Relaxed structures: AgInSTe

In AgInSTe, every In atom was replaced by Al, Ga or Tl. Each began in the structure of AgInSTe, and the atoms and the lattice relaxed within its symmetry.

AgTlSTe (I212121), relaxed in PBEsol (VASP):
{"group": "I2_12_12_1", "cell": {"a": 6.049, "b": 6.205, "c": 12.407}, "sites": [["Ag", "4c", 0, 0.25, 0.5964], ["S", "4b", 0.25, 0.0029, 0], ["Te", "4a", 0.2098, 0.5, 0.75], ["Tl", "4c", 0, 0.25, 0.1209]]}

AgGaSTe (I212121), held on the lattice of AgInSTe, relaxed in r2SCAN (VASP):
{"group": "I2_12_12_1", "cell": {"a": 6.082, "b": 6.323, "c": 12.033}, "sites": [["Ag", "4c", 0, 0.25, 0.6102], ["Ga", "4c", 0, 0.25, 0.1112], ["S", "4b", 0.25, 0.0527, 0], ["Te", "4a", 0.2317, 0.5, 0.25]]}

AgGaSTe (I212121), held on the lattice of AgInSTe, relaxed in PBEsol (VASP):
{"group": "I2_12_12_1", "cell": {"a": 6.016, "b": 6.192, "c": 12.043}, "sites": [["Ag", "4c", 0, 0.25, 0.607], ["Ga", "4c", 0, 0.25, 0.1122], ["S", "4b", 0.25, 0.0423, 0], ["Te", "4a", 0.2401, 0.5, 0.25]]}
